Relaxed point defects in NbC (Fm-3m)

Each is one defect in a periodic cell, named by the atoms that it adds and removes. Nearby atoms may have rearranged, and its site needn't be the most stable one. Unless it was free, the lattice is the bulk crystal's, which may come from another functional.

One interstitial H atom (C8HNb8), relaxed in r2SCAN with the lattice free:
17
Lattice="0.0248 -4.4995 -4.4995 -4.4995 -4.4995 0.0248 -4.4995 0.0247 -4.4995" pbc="T T T"
C -6.735 -6.71 -6.697
Nb -4.491 -6.724 -6.711
C -4.488 -4.455 -6.709
Nb -4.488 -2.197 -6.709
Nb -2.246 -4.479 -6.648
H -7.361 -5.07 -5.057
Nb -2.246 -6.661 -4.466
Nb -4.428 -4.479 -4.466
C -2.265 -4.498 -4.486
C -4.502 -2.21 -4.455
C -4.488 -6.721 -4.443
C -6.711 -4.419 -4.407
Nb -0.129 -4.444 -4.431
Nb -2.211 -2.361 -4.431
Nb -2.211 -4.444 -2.349
C -4.502 -4.468 -2.198
C -2.248 -2.221 -2.209
